Relaxed surfaces of Ba6Fe8S15 (I4/m)

Miller indices refer to the conventional cell with roughly a = 11.4 Å, c = 10.3 Å. A slab's termination, or an adsorbate's site, needn't be the most stable one. Unless it was free, the lattice is the bulk crystal's, which may come from another functional.

A (100) slab (12 Ba, 16 Fe and 30 S atoms), relaxed in r2SCAN+rVV10:
58
Lattice="10.0785 0 0 0 11.4688 0 0 0 28.5996" pbc="T T F"
S 0 7.215 7.871
Ba 5.039 6.729 8.772
S 2.56 4.74 8.938
S 7.519 4.74 8.938
Fe 1.291 6.592 9.554
Fe 8.787 6.592 9.554
S 5.039 1.98 10.02
Ba 0 3.096 10.1
S 2.61 8.301 10.383
S 7.469 8.301 10.383
Fe 3.736 3.768 10.626
Fe 6.343 3.768 10.626
S 0 0.16 11.43
S 0 5.906 11.425
S 5.039 5.524 11.491
Ba 3.017 11.432 11.59
Ba 7.061 11.432 11.59
Fe 3.787 7.439 12.128
Fe 6.291 7.439 12.128
S 2.309 3.148 12.341
S 7.769 3.148 12.341
S 5.039 9.23 12.733
Ba 0 8.685 12.822
Fe 1.297 5.041 13.17
Fe 8.782 5.041 13.17
S 5.039 1.232 13.658
S 2.736 6.644 13.994
S 7.343 6.644 13.994
Ba 0 1.52 14.297
Ba 5.039 4.215 14.304
S 2.303 10.559 14.605
S 7.775 10.559 14.605
S 0 4.504 14.94
Fe 3.743 0.694 15.429
Fe 6.336 0.694 15.429
Ba 5.039 8.519 15.78
S 0 7.973 15.867
S 2.73 2.587 16.258
S 7.348 2.587 16.258
Fe 1.252 9.764 16.472
Fe 8.826 9.764 16.472
Ba 2.022 5.772 17.011
Ba 8.057 5.772 17.011
S 0 0.21 17.109
S 5.039 5.575 17.17
S 5.039 11.298 17.175
Fe 1.304 1.965 17.973
Fe 8.775 1.965 17.973
S 2.43 8.902 18.216
S 7.648 8.902 18.216
Ba 5.039 2.639 18.501
S 0 3.754 18.579
Fe 3.748 10.611 19.045
Fe 6.331 10.611 19.045
S 2.479 0.995 19.661
S 7.599 0.995 19.661
Ba 0 10.473 19.828
S 5.039 9.989 20.729

A (101) slab (24 Ba, 32 Fe and 60 S atoms), relaxed in r2SCAN+rVV10:
116
Lattice="11.4688 0 0 0 15.2679 0 0 0 30.9413" pbc="T T F"
S 0.237 4.154 7.803
S 6.524 15.036 8.136
S 1.138 7.872 8.212
S 2.99 11.104 8.448
S 8.344 3.349 8.527
Fe 1.225 5.81 8.89
Fe 9.946 4.692 9.182
S 10.17 10.204 9.226
S 4.488 2.59 9.265
Ba 0.355 12.769 9.346
Fe 4.842 0.391 9.449
Ba 6.089 5.213 9.361
S 8.871 6.758 9.37
Fe 10.766 8.021 9.45
Fe 4.014 12.678 9.5
S 2.852 14.609 9.474
Fe 6.422 13.559 9.677
Ba 1.501 2.307 9.931
Ba 7.274 9.912 10.012
S 2.645 5.403 10.62
Ba 8.501 1.183 10.65
Ba 2.8 8.9 10.686
S 8.366 12.947 10.676
S 10.539 3.987 11.331
S 4.966 11.75 11.306
Fe 4.974 2.126 11.428
Fe 10.693 9.803 11.392
S 5.721 7.65 11.5
S 11.391 15.233 11.502
S 5.721 15.189 11.665
S 11.455 7.669 11.764
Fe 0.739 5.465 11.887
S 6.618 3.657 12.015
S 0.918 11.313 12.013
Fe 6.625 13.046 12.171
Ba 8.623 6.533 12.604
Ba 2.837 14.208 12.706
S 3.172 2.193 12.839
S 8.873 9.825 12.839
Ba 4.265 5.47 13.508
Ba 10.039 13.097 13.524
Ba 11.455 2.04 13.867
Fe 0.735 7.18 13.893
Fe 6.446 14.823 13.912
S 8.295 0.847 13.973
Fe 7.505 2.988 14.022
S 1.261 4.985 14.032
S 2.609 8.468 14.042
Ba 5.753 9.629 14.004
Fe 1.815 10.615 14.027
S 7.057 12.644 14.27
S 9.25 4.284 14.61
S 3.569 11.899 14.627
Fe 3.931 1.922 15
Fe 9.684 9.523 14.979
S 6.622 6.792 15.446
S 5.726 3.335 15.484
S 10.576 7.49 15.503
S 0.003 10.947 15.465
S 0.932 14.418 15.463
S 4.797 15.132 15.486
Fe 1.798 12.361 15.949
Fe 7.514 4.759 15.969
S 2.16 2.383 16.321
S 7.948 9.998 16.339
S 10.141 1.638 16.679
Fe 3.914 3.668 16.922
Ba 11.445 4.654 16.945
S 3.121 5.814 16.907
S 4.468 9.297 16.917
Fe 9.692 11.294 16.927
S 8.903 13.435 16.976
Fe 10.751 14.727 17.037
Fe 4.994 7.103 17.056
Ba 5.742 12.242 17.082
Ba 7.159 1.185 17.426
Ba 1.464 8.812 17.441
S 8.325 4.457 18.109
S 2.557 12.089 18.11
Ba 2.891 0.075 18.243
Ba 8.575 7.749 18.344
Fe 10.574 1.236 18.778
S 4.811 2.969 18.936
S 10.579 10.625 18.934
Fe 4.99 8.818 19.062
S 5.743 6.613 19.185
S 0.007 14.361 19.284
S 0.007 6.632 19.449
S 5.806 14.318 19.448
Fe 0.755 12.155 19.521
S 0.764 2.534 19.641
Fe 6.505 4.479 19.557
S 6.659 10.296 19.618
S 8.833 1.335 20.274
Ba 2.929 5.383 20.263
S 3.084 8.879 20.328
Ba 8.697 13.099 20.299
Ba 9.924 4.37 20.937
Ba 4.228 11.975 21.018
Fe 10.777 0.721 21.273
Fe 1.714 1.607 21.448
Fe 6.432 6.261 21.499
Fe 0.887 13.89 21.5
S 2.875 14.943 21.475
Ba 5.373 1.514 21.603
S 8.326 7.524 21.579
Ba 11.108 9.069 21.587
S 7.028 4.078 21.723
S 1.241 11.691 21.684
Fe 7.252 9.59 21.766
Fe 4.504 8.473 22.059
S 8.854 10.933 22.422
S 2.739 3.181 22.501
S 4.591 6.411 22.736
S 10.674 14.513 22.813
S 5.492 10.129 23.146

A (211) slab (36 Ba, 48 Fe and 90 S atoms), relaxed in r2SCAN+rVV10 with the first 66 atoms held:
174
Lattice="15.2679 0 0 1.9621 18.9945 0 0 0 29.7369" pbc="T T F"
Ba 2.071 5.076 12.144
Ba 3.052 14.573 12.144
S 1.123 8.469 12.279
S 2.104 17.966 12.279
Ba 3.006 0.735 12.471
Ba 3.987 10.233 12.471
Fe 14.334 7.571 12.695
Fe 15.315 17.068 12.695
S 4.334 7.054 12.826
S 5.315 16.552 12.826
Fe 8.14 0.409 13.135
Fe 9.121 9.906 13.135
S 7.768 5.999 13.223
S 8.749 15.496 13.223
S 4.884 3.394 13.341
S 5.865 12.891 13.341
Fe 10.822 3.165 13.4
Fe 11.803 12.662 13.4
S 6.942 9.444 13.467
S 7.924 18.941 13.467
Fe 5.609 5.5 13.84
Fe 6.59 14.997 13.84
S 0.981 2.572 13.863
S 8.615 2.572 13.863
Fe 12.602 9.142 13.885
S 1.962 12.07 13.863
S 9.596 12.07 13.863
Fe 13.583 18.639 13.885
Fe 6.408 1.98 14.325
S 11.269 5.198 14.258
Fe 7.389 11.477 14.325
S 12.25 14.696 14.258
S 12.346 1.751 14.384
S 13.327 11.248 14.384
S 10.443 8.644 14.502
S 11.424 18.141 14.502
Fe 9.09 4.736 14.59
Fe 10.071 14.233 14.59
S 13.877 7.588 14.899
S 14.858 17.085 14.899
Fe 3.877 7.071 15.031
Fe 4.858 16.568 15.031
Ba 14.224 4.41 15.254
Ba 15.205 13.907 15.254
S 1.82 6.173 15.446
S 2.801 15.671 15.446
Ba 15.159 0.069 15.581
Ba 16.14 9.567 15.581
S 4.179 9.254 15.689
S 5.16 18.752 15.689
S 5.289 5.59 16.148
Ba 7.432 7.967 16.129
S 6.27 15.087 16.148
Ba 8.413 17.465 16.129
Ba 3.145 3.212 16.168
Ba 4.126 12.71 16.168
S 6.398 1.926 16.607
S 7.379 11.423 16.607
Ba 9.705 1.613 16.715
Ba 10.686 11.11 16.715
S 8.757 5.006 16.85
S 9.738 14.504 16.85
Ba 11.621 6.77 17.042
Ba 12.602 16.268 17.042
Fe 6.7 4.109 17.266
Fe 7.681 13.606 17.266
Ba 10.831 4.167 8.119
Ba 11.812 13.664 8.119
S 10.698 0.993 8.207
S 11.679 10.491 8.207
S 0.934 6.238 8.58
S 1.915 15.735 8.58
S 13.781 3.565 8.689
S 14.762 13.062 8.689
Fe 0.68 3.997 8.841
S 12.47 6.823 8.792
Fe 1.661 13.494 8.841
S 13.451 16.32 8.792
S 14.218 0.073 8.919
S 15.199 9.57 8.919
Fe 3.145 6.458 9.147
Fe 13.081 8.968 9.116
Fe 4.126 15.955 9.147
Fe 14.062 18.465 9.116
S 8.642 5.694 9.462
S 9.623 15.191 9.462
S 3.511 8.598 9.558
S 4.492 18.096 9.558
Fe 3.804 3.042 9.684
Fe 14.163 5.623 9.673
Fe 4.785 12.539 9.684
Fe 15.144 15.12 9.673
S 4.709 5.069 9.813
S 5.69 14.566 9.813
S 5.151 1.395 10.031
Fe 1.299 8.208 9.994
S 6.133 10.892 10.031
Fe 2.28 17.705 9.994
S 1.686 2.591 10.173
S 2.667 12.088 10.173
Fe 10.403 1.008 10.414
Ba 6.578 7.788 10.435
Fe 11.384 10.506 10.414
Ba 7.56 17.286 10.435
S 8.398 0.152 10.93
S 9.379 9.649 10.93
Ba 7.295 3.404 10.986
Ba 8.276 12.902 10.986
S 10.895 3.125 11.139
S 11.877 12.622 11.139
Ba 14.026 1.994 11.452
Ba 10.668 6.644 11.529
Ba 15.007 11.491 11.452
Ba 11.65 16.141 11.529
S 12.843 9.011 11.589
S 13.824 18.508 11.589
S 14.094 5.437 11.946
S 15.076 14.935 11.946
S 12.024 3.533 17.549
S 13.005 13.031 17.549
Fe 1.503 6.465 17.689
Fe 2.484 15.962 17.689
S 15.354 2.55 17.81
S 16.335 12.047 17.81
S 14.559 6.059 17.936
S 13.464 9.436 17.888
S 15.54 15.556 17.936
S 14.445 18.933 17.888
Fe 4.156 9.232 17.953
Fe 5.137 18.73 17.953
S 1.939 8.63 18.284
S 2.92 18.128 18.284
Fe 4.919 5.666 18.484
Fe 5.9 15.164 18.484
Fe 13.291 1.929 18.565
S 9.544 8.541 18.567
Fe 14.272 11.426 18.565
S 10.525 18.038 18.567
S 3.617 1.741 18.883
Fe 15.035 8.045 18.871
S 4.598 11.238 18.883
Fe 16.016 17.542 18.871
Fe 1.463 1.29 19.144
S 2.745 5.216 19.141
S 5.645 7.814 19.105
Fe 2.444 10.787 19.144
S 3.726 14.713 19.141
S 6.626 17.311 19.105
S 6.194 4.16 19.532
S 7.175 13.657 19.532
Ba 6.515 1.132 19.563
Ba 7.496 10.629 19.563
Fe 11.408 3.551 19.747
Fe 12.389 13.048 19.747
Ba 8.675 5.793 19.836
Ba 9.656 15.29 19.836
S 9.427 2.488 19.957
S 10.408 11.985 19.957
Ba 14.961 4.516 20.42
S 11.691 5.733 20.388
Ba 15.942 14.013 20.42
S 12.672 15.23 20.388
Ba 11.926 9.101 20.529
Ba 12.907 18.598 20.529
Ba 2.955 7.835 20.888
Ba 3.936 17.332 20.888
Fe 14.466 0.586 21.006
S 12.869 2.174 20.972
Fe 15.448 10.083 21.006
S 13.85 11.671 20.972
S 14.992 7.88 21.21
S 15.974 17.377 21.21
S 1.188 1.422 21.415
S 2.17 10.919 21.415

A (111) slab (24 Ba, 32 Fe and 60 S atoms), relaxed in r2SCAN+rVV10 with the first 50 atoms held:
116
Lattice="15.2679 0 0 6.6529 13.7422 0 0 0 28.0886" pbc="T T F"
Ba 2.071 2.492 11.692
S 4.712 4.827 11.678
Ba 6.451 7.659 11.677
Fe 14.042 4.901 11.903
S 15.41 11.534 11.928
S 11.269 0.391 11.952
S 14.032 2.62 11.997
Fe 5.609 0.827 12.226
S 9.462 9.327 12.246
S 8.615 5.401 12.465
S 16.249 5.401 12.465
S 11.941 12.272 12.465
S 7.768 1.475 12.683
Fe 11.621 9.975 12.704
S 18.466 8.181 12.933
Fe 3.188 5.901 13.026
S 5.961 10.411 12.978
S 8.473 13.01 13.002
Ba 15.159 8.31 13.237
Ba 10.779 3.142 13.253
S 12.518 5.974 13.251
Fe 8.14 10.772 13.418
S 4.334 1.94 13.711
Ba 18.274 11.456 13.701
Fe 10.53 13.483 13.87
Fe 14.334 2.104 14.218
Ba 6.59 4.131 14.388
S 20.53 13.647 14.378
Fe 16.724 4.815 14.671
S 12.346 9.613 14.838
Ba 14.085 12.445 14.836
Ba 9.705 7.278 14.851
S 16.391 2.577 15.087
S 3.635 5.176 15.111
Fe 6.408 9.686 15.063
S 6.398 7.406 15.156
S 10.443 0.37 15.405
Fe 13.243 5.612 15.385
S 12.923 3.315 15.624
S 8.615 10.187 15.624
S 16.249 10.187 15.624
S 15.402 6.261 15.842
Fe 12.602 1.018 15.863
S 6.942 1.455 16.137
S 10.832 12.967 16.092
S 9.454 4.054 16.161
Fe 10.822 10.687 16.185
Ba 18.413 7.928 16.412
S 20.152 10.76 16.41
Ba 7.525 13.095 16.396
S 5.254 4.114 7.952
Fe 5.827 6.205 8.215
Ba 13.361 8.491 8.348
S 10.447 9.089 8.381
S 12.301 0.226 8.538
Fe 8.322 8.696 8.665
Ba 14.233 2.636 8.763
S 13.251 11.531 8.838
Ba 16.636 11.708 8.833
S 7.89 6.53 8.931
S 4.103 7.543 8.9
S 8.734 0.721 9.145
S 17.077 4.56 9.092
Fe 4.993 9.585 9.353
S 7.042 10.375 9.377
S 1.104 0.636 9.489
Fe 3.962 5.151 9.528
Fe 13.366 13.617 9.615
S 13.659 5.621 9.718
Fe 10.894 1.314 9.884
S 16.083 8.316 9.913
Ba 9.767 12.043 9.937
S 10.823 3.523 10.023
S 4.993 1.18 10.094
Ba 7.534 3.517 10.086
Fe 15.853 6.046 10.199
Ba 10.652 6.627 10.574
S 18.795 10.749 10.559
Fe 18.182 8.546 10.71
Fe 13.363 11.036 11.079
Ba 20.886 13.039 11.078
S 12.891 8.832 11.268
Fe 9.024 0.059 11.493
Fe 9.188 1.786 16.596
S 11.973 6.755 16.821
Ba 3.978 2.548 17.01
Fe 11.501 4.551 17.01
Fe 6.682 7.041 17.379
S 6.069 4.838 17.53
Ba 14.212 8.96 17.515
Fe 9.011 9.541 17.89
S 13.218 0.665 17.995
Ba 17.33 12.07 18.003
S 14.041 12.064 18.065
Fe 7.317 0.531 18.204
Ba 15.098 3.544 18.152
S 8.78 7.271 18.176
S 11.204 9.967 18.371
Fe 11.498 1.97 18.474
S 1.84 1.209 18.599
Fe 5.634 10.437 18.561
S 2.554 5.213 18.711
Fe 4.603 6.002 18.735
S 9.477 1.124 18.944
S 7.787 11.027 18.997
S 5.493 8.045 19.188
S 16.974 9.057 19.158
Ba 8.228 3.879 19.256
S 11.613 4.056 19.25
Ba 10.631 12.952 19.326
Fe 16.542 6.891 19.424
S 5.91 1.618 19.551
S 14.417 6.499 19.708
Ba 11.503 7.096 19.741
Fe 19.037 9.383 19.874
S 19.61 11.474 20.137

A (110) slab (24 Ba, 32 Fe and 60 S atoms), relaxed in r2SCAN+rVV10 with the first 48 atoms held:
116
Lattice="10.0785 0 0 0 16.2193 0 0 0 31.3606" pbc="T T F"
S 2.719 6.523 12.474
S 7.36 6.523 12.474
S 2.321 14.632 12.474
S 7.758 14.632 12.474
S 5.039 0.659 12.896
S 0 8.768 12.896
Fe 1.312 4.803 13.072
Fe 8.767 4.803 13.072
Fe 3.727 12.913 13.072
Fe 6.351 12.913 13.072
S 2.321 2.877 13.764
S 7.758 2.877 13.764
S 2.719 10.986 13.764
S 7.36 10.986 13.764
Ba 5.039 5.046 14.34
Ba 0 13.156 14.34
S 0 5.655 14.692
S 5.039 13.764 14.692
S 0 0 15.351
Ba 3.068 0 15.351
Ba 7.01 0 15.351
Ba 1.971 8.11 15.351
S 5.039 8.11 15.351
Ba 8.107 8.11 15.351
S 5.039 2.455 16.01
S 0 10.565 16.01
Ba 0 3.063 16.362
Ba 5.039 11.173 16.362
S 2.719 5.233 16.938
S 7.36 5.233 16.938
S 2.321 13.343 16.938
S 7.758 13.343 16.938
Fe 3.727 3.306 17.63
Fe 6.351 3.306 17.63
Fe 1.312 11.416 17.63
Fe 8.767 11.416 17.63
S 0 7.451 17.806
S 5.039 15.561 17.806
S 2.321 1.587 18.228
S 7.758 1.587 18.228
S 2.719 9.697 18.228
S 7.36 9.697 18.228
Ba 5.039 7.098 18.414
Ba 0 15.208 18.414
Fe 1.312 5.831 18.657
Fe 8.767 5.831 18.657
Fe 3.727 13.941 18.657
Fe 6.351 13.941 18.657
S 0 2.626 7.783
S 5.039 10.735 7.783
Ba 5.039 3.373 8.505
Ba 0 11.483 8.505
S 2.448 5.175 8.855
S 7.631 5.175 8.855
S 2.591 13.284 8.855
S 7.487 13.284 8.855
Fe 1.354 3.277 9.403
Fe 8.725 3.277 9.403
Fe 3.686 11.387 9.403
Fe 6.393 11.387 9.403
S 5.039 7.469 9.642
S 0 15.579 9.642
S 2.806 1.595 10.072
S 7.273 1.595 10.072
S 2.234 9.704 10.072
S 7.845 9.704 10.072
Ba 0 7.08 10.289
Ba 5.039 15.19 10.289
Fe 3.762 5.901 10.549
Fe 6.317 5.901 10.549
Fe 1.278 14.01 10.549
Fe 8.801 14.01 10.549
S 0 4.061 11.26
S 5.039 12.171 11.26
S 5.039 4.1 11.419
S 0 12.21 11.419
Fe 3.728 2.283 12.021
Fe 6.351 2.283 12.021
Fe 1.312 10.393 12.021
Fe 8.767 10.393 12.021
Ba 0 0.978 12.229
Ba 5.039 9.088 12.229
S 0 4.05 19.278
S 5.039 12.16 19.278
S 5.039 4.04 19.474
S 0 12.149 19.474
Fe 1.295 2.323 20.109
Fe 8.783 2.323 20.109
Fe 3.744 10.433 20.109
Fe 6.334 10.433 20.109
Ba 5.039 1.039 20.356
Ba 0 9.149 20.356
S 2.401 6.461 20.574
S 7.677 6.461 20.574
S 2.638 14.571 20.574
S 7.44 14.571 20.574
S 0 0.724 21.04
S 5.039 8.834 21.04
Fe 3.8 4.783 21.372
Fe 6.278 4.783 21.372
Fe 1.239 12.893 21.372
Fe 8.839 12.893 21.372
S 2.596 2.902 21.944
S 7.482 2.902 21.944
S 2.443 11.012 21.944
S 7.636 11.012 21.944
Ba 0 4.923 22.125
Ba 5.039 13.033 22.125
S 5.039 5.686 23.1
Ba 2.9 8.092 23.076
Ba 7.178 8.092 23.076
S 0 13.796 23.1
Ba 2.139 16.202 23.076
Ba 7.939 16.202 23.076
S 0 7.704 23.338
S 5.039 15.814 23.338

A (101) slab (24 Ba, 32 Fe and 60 S atoms), relaxed in r2SCAN+rVV10 with the first 54 atoms held:
116
Lattice="11.4688 0 0 0 15.2679 0 0 0 30.6086" pbc="T T F"
Fe 5.008 2.207 11.998
Fe 10.742 9.841 11.998
S 0 0 12.191
S 5.734 0 12.191
S 0 7.634 12.191
S 5.734 7.634 12.191
Fe 0.727 5.427 12.384
Fe 6.461 13.061 12.384
S 6.646 3.731 12.531
S 0.912 11.365 12.531
Ba 8.615 6.544 13.149
Ba 2.881 14.178 13.149
S 3.156 2.217 13.332
S 8.891 9.851 13.332
Ba 4.283 5.47 14.093
Ba 10.018 13.104 14.093
Fe 0.727 7.159 14.355
Fe 6.461 14.793 14.355
S 8.313 0.847 14.536
Ba 0 2.025 14.496
Fe 7.52 3.006 14.511
S 1.27 4.98 14.523
S 2.578 8.481 14.536
Ba 5.734 9.659 14.496
Fe 1.785 10.64 14.511
S 7.005 12.614 14.523
S 9.267 4.281 15.138
S 3.533 11.915 15.138
Fe 3.949 1.915 15.471
Fe 9.684 9.549 15.471
S 10.557 7.492 15.935
S 4.823 15.126 15.935
S 5.734 3.326 15.976
S 6.646 6.795 16.018
S 0 10.96 15.976
S 0.912 14.429 16.018
Fe 7.52 4.738 16.482
Fe 1.785 12.372 16.482
S 2.202 2.372 16.815
S 7.936 10.006 16.815
S 10.199 1.673 17.43
Fe 3.949 3.647 17.442
S 3.156 5.806 17.417
S 4.464 9.306 17.43
Fe 9.684 11.281 17.442
S 8.891 13.44 17.417
Ba 0 4.628 17.457
Ba 5.734 12.262 17.457
Fe 5.008 7.128 17.598
Fe 10.742 14.762 17.598
Ba 7.185 1.183 17.86
Ba 1.451 8.817 17.86
S 8.313 4.436 18.621
S 2.578 12.07 18.621
Fe 10.075 2.685 8.138
S 0.256 4.251 8.1
Fe 4.34 10.318 8.138
S 5.991 11.885 8.1
S 6.729 0.222 8.664
S 10.674 0.68 8.696
S 0.995 7.856 8.664
S 4.94 8.314 8.696
S 8.204 3.567 8.914
S 2.47 11.201 8.914
Fe 1.057 5.846 9.451
Fe 6.791 13.48 9.451
Fe 9.996 4.799 9.749
Fe 4.261 12.433 9.749
S 4.47 2.66 9.847
Ba 5.854 5.525 9.819
S 10.204 10.294 9.847
Ba 0.119 13.159 9.819
S 8.843 6.807 9.912
S 3.109 14.441 9.912
Fe 4.966 0.471 9.961
Fe 10.701 8.105 9.961
Ba 1.471 2.144 10.336
Ba 7.206 9.778 10.336
Ba 8.611 1.185 11.106
S 2.579 5.396 11.067
Ba 2.877 8.819 11.106
S 8.313 13.03 11.067
S 10.545 3.961 11.8
S 4.811 11.595 11.8
Ba 2.881 0.111 18.807
Ba 8.615 7.745 18.807
S 4.841 2.985 19.43
S 10.575 10.619 19.43
Fe 10.555 1.214 19.637
Fe 4.82 8.848 19.637
S 5.698 6.658 19.764
S 11.432 14.292 19.764
S 11.443 6.608 19.895
S 5.709 14.242 19.895
Fe 6.525 4.473 20.021
Fe 0.791 12.107 20.021
S 0.775 2.673 20.199
S 6.509 10.306 20.199
Ba 2.864 5.477 20.655
Ba 8.599 13.111 20.655
S 8.668 1.239 20.832
S 2.933 8.873 20.832
Ba 9.841 4.311 21.436
Ba 4.106 11.945 21.436
Fe 6.858 6.348 21.685
Fe 1.124 13.982 21.685
Fe 2.027 1.949 21.92
Fe 7.761 9.583 21.92
Ba 5.576 1.499 22.013
Ba 11.31 9.133 22.013
S 8.629 7.526 22.196
S 2.894 15.16 22.196
S 6.884 4.239 22.31
S 1.15 11.873 22.31
S 3.14 3.465 22.953
S 8.874 11.099 22.953

A (001) slab (24 Ba, 32 Fe and 60 S atoms, net moment 0.3 μB), relaxed in r2SCAN+rVV10 with the first 58 atoms held:
116
Lattice="11.4688 0 0 0 11.4688 0 0 0 34.645" pbc="T T F"
Fe 5.008 1.785 12.939
Fe 9.684 5.008 12.939
Fe 1.785 6.461 12.939
Fe 6.461 9.684 12.939
Ba 5.734 5.734 13.599
S 3.156 0.912 13.948
S 10.557 3.156 13.948
S 0.912 8.313 13.948
S 8.313 10.557 13.948
S 6.646 2.578 14.346
S 2.578 4.823 14.346
S 8.891 6.646 14.346
S 4.823 8.891 14.346
Ba 0 0 14.695
Fe 7.52 0.727 15.355
Fe 0.727 3.949 15.355
Fe 10.742 7.52 15.355
Fe 3.949 10.742 15.355
S 5.734 0 16.667
S 9.267 1.27 16.667
S 1.27 2.202 16.667
Ba 4.283 2.853 16.667
Ba 8.615 4.283 16.667
S 0 5.734 16.667
S 5.734 5.734 16.667
Ba 2.853 7.185 16.667
Ba 7.185 8.615 16.667
S 10.199 9.267 16.667
S 2.202 10.199 16.667
Fe 7.52 0.727 17.978
Fe 0.727 3.949 17.978
Fe 10.742 7.52 17.978
Fe 3.949 10.742 17.978
Ba 0 0 18.638
S 6.646 2.578 18.987
S 2.578 4.823 18.987
S 8.891 6.646 18.987
S 4.823 8.891 18.987
S 3.156 0.912 19.385
S 10.557 3.156 19.385
S 0.912 8.313 19.385
S 8.313 10.557 19.385
Ba 5.734 5.734 19.735
Fe 5.008 1.785 20.394
Fe 9.684 5.008 20.394
Fe 1.785 6.461 20.394
Fe 6.461 9.684 20.394
S 0 0 21.706
S 5.734 0 21.706
Ba 8.588 1.451 21.706
Ba 1.451 2.881 21.706
S 4.464 3.533 21.706
S 7.936 4.464 21.706
S 0 5.734 21.706
S 3.533 7.005 21.706
S 7.005 7.936 21.706
Ba 10.018 8.588 21.706
Ba 2.881 10.018 21.706
Ba 0 0 8.728
S 6.46 2.583 8.839
S 2.583 5.009 8.839
S 8.885 6.46 8.839
S 5.009 8.885 8.839
Fe 6.86 0.499 9.181
Fe 0.499 4.609 9.181
Fe 10.97 6.86 9.181
Fe 4.609 10.97 9.181
S 2.939 0.935 9.423
S 10.534 2.939 9.423
S 0.935 8.53 9.423
S 8.53 10.534 9.423
Ba 5.734 5.734 9.547
Fe 4.864 1.906 10.26
Fe 9.563 4.864 10.26
Fe 1.906 6.605 10.26
Fe 6.605 9.563 10.26
S 5.734 0 11.543
S 0 5.734 11.543
S 0 0 11.707
S 4.458 3.576 11.67
S 7.893 4.458 11.67
S 3.576 7.011 11.67
S 7.011 7.893 11.67
Ba 8.627 1.477 11.776
Ba 1.477 2.842 11.776
Ba 9.992 8.627 11.776
Ba 2.842 9.992 11.776
Fe 5.008 1.775 22.997
Fe 9.694 5.008 22.997
Fe 1.775 6.46 22.997
Fe 6.46 9.694 22.997
Ba 5.734 5.734 23.667
S 3.195 0.877 24.05
S 10.591 3.195 24.05
S 0.877 8.274 24.05
S 8.274 10.591 24.05
S 6.667 2.564 24.376
S 2.564 4.802 24.376
S 8.905 6.667 24.376
S 4.802 8.905 24.376
Ba 0 0 25.286
Fe 7.46 0.731 25.478
Fe 0.731 4.009 25.478
Fe 10.738 7.46 25.478
Fe 4.009 10.738 25.478
Ba 4.215 2.798 26.505
Ba 8.671 4.215 26.505
Ba 2.798 7.254 26.505
Ba 7.254 8.671 26.505
S 5.734 5.734 26.748
S 5.734 0 26.832
S 0 5.734 26.832
S 9.001 1.242 26.895
S 1.242 2.467 26.895
S 10.226 9.001 26.895
S 2.467 10.226 26.895

A (001) slab (24 Ba, 32 Fe and 60 S atoms, net moment 3.7 μB), relaxed in r2SCAN+rVV10 with the first 58 atoms held:
116
Lattice="11.4688 0 0 0 11.4688 0 0 0 34.645" pbc="T T F"
Fe 5.008 1.785 12.939
Fe 9.684 5.008 12.939
Fe 1.785 6.461 12.939
Fe 6.461 9.684 12.939
Ba 5.734 5.734 13.599
S 3.156 0.912 13.948
S 10.557 3.156 13.948
S 0.912 8.313 13.948
S 8.313 10.557 13.948
S 6.646 2.578 14.346
S 2.578 4.823 14.346
S 8.891 6.646 14.346
S 4.823 8.891 14.346
Ba 0 0 14.695
Fe 7.52 0.727 15.355
Fe 0.727 3.949 15.355
Fe 10.742 7.52 15.355
Fe 3.949 10.742 15.355
S 5.734 0 16.667
S 9.267 1.27 16.667
S 1.27 2.202 16.667
Ba 4.283 2.853 16.667
Ba 8.615 4.283 16.667
S 0 5.734 16.667
S 5.734 5.734 16.667
Ba 2.853 7.185 16.667
Ba 7.185 8.615 16.667
S 10.199 9.267 16.667
S 2.202 10.199 16.667
Fe 7.52 0.727 17.978
Fe 0.727 3.949 17.978
Fe 10.742 7.52 17.978
Fe 3.949 10.742 17.978
Ba 0 0 18.638
S 6.646 2.578 18.987
S 2.578 4.823 18.987
S 8.891 6.646 18.987
S 4.823 8.891 18.987
S 3.156 0.912 19.385
S 10.557 3.156 19.385
S 0.912 8.313 19.385
S 8.313 10.557 19.385
Ba 5.734 5.734 19.735
Fe 5.008 1.785 20.394
Fe 9.684 5.008 20.394
Fe 1.785 6.461 20.394
Fe 6.461 9.684 20.394
S 0 0 21.706
S 5.734 0 21.706
Ba 8.588 1.451 21.706
Ba 1.451 2.881 21.706
S 4.464 3.533 21.706
S 7.936 4.464 21.706
S 0 5.734 21.706
S 3.533 7.005 21.706
S 7.005 7.936 21.706
Ba 10.018 8.588 21.706
Ba 2.881 10.018 21.706
Ba 0 0 8.731
S 6.48 2.564 8.866
S 2.564 4.988 8.866
S 8.905 6.48 8.866
S 4.988 8.905 8.866
Fe 6.803 0.489 9.305
Fe 0.489 4.665 9.305
Fe 10.98 6.803 9.305
Fe 4.665 10.98 9.305
S 2.942 0.892 9.439
S 10.577 2.942 9.439
S 0.892 8.527 9.439
S 8.527 10.577 9.439
Ba 5.734 5.734 9.555
Fe 4.846 1.936 10.287
Fe 9.533 4.846 10.287
Fe 1.936 6.623 10.287
Fe 6.623 9.533 10.287
S 5.734 0 11.491
S 0 5.734 11.491
S 0 0 11.712
S 4.478 3.591 11.677
S 7.878 4.478 11.677
S 3.591 6.991 11.677
S 6.991 7.878 11.677
Ba 8.674 1.527 11.827
Ba 1.527 2.795 11.827
Ba 9.942 8.674 11.827
Ba 2.795 9.942 11.827
Fe 5.008 1.774 22.997
Fe 9.694 5.008 22.997
Fe 1.774 6.461 22.997
Fe 6.461 9.694 22.997
Ba 5.734 5.734 23.667
S 3.194 0.877 24.05
S 10.592 3.194 24.05
S 0.877 8.274 24.05
S 8.274 10.592 24.05
S 6.666 2.564 24.376
S 2.564 4.803 24.376
S 8.905 6.666 24.376
S 4.803 8.905 24.376
Ba 0 0 25.287
Fe 7.46 0.731 25.478
Fe 0.731 4.008 25.478
Fe 10.738 7.46 25.478
Fe 4.008 10.738 25.478
Ba 4.216 2.798 26.506
Ba 8.67 4.216 26.506
Ba 2.798 7.253 26.506
Ba 7.253 8.67 26.506
S 5.734 5.734 26.748
S 5.734 0 26.832
S 0 5.734 26.832
S 9.002 1.244 26.895
S 1.244 2.467 26.895
S 10.224 9.002 26.895
S 2.467 10.224 26.895
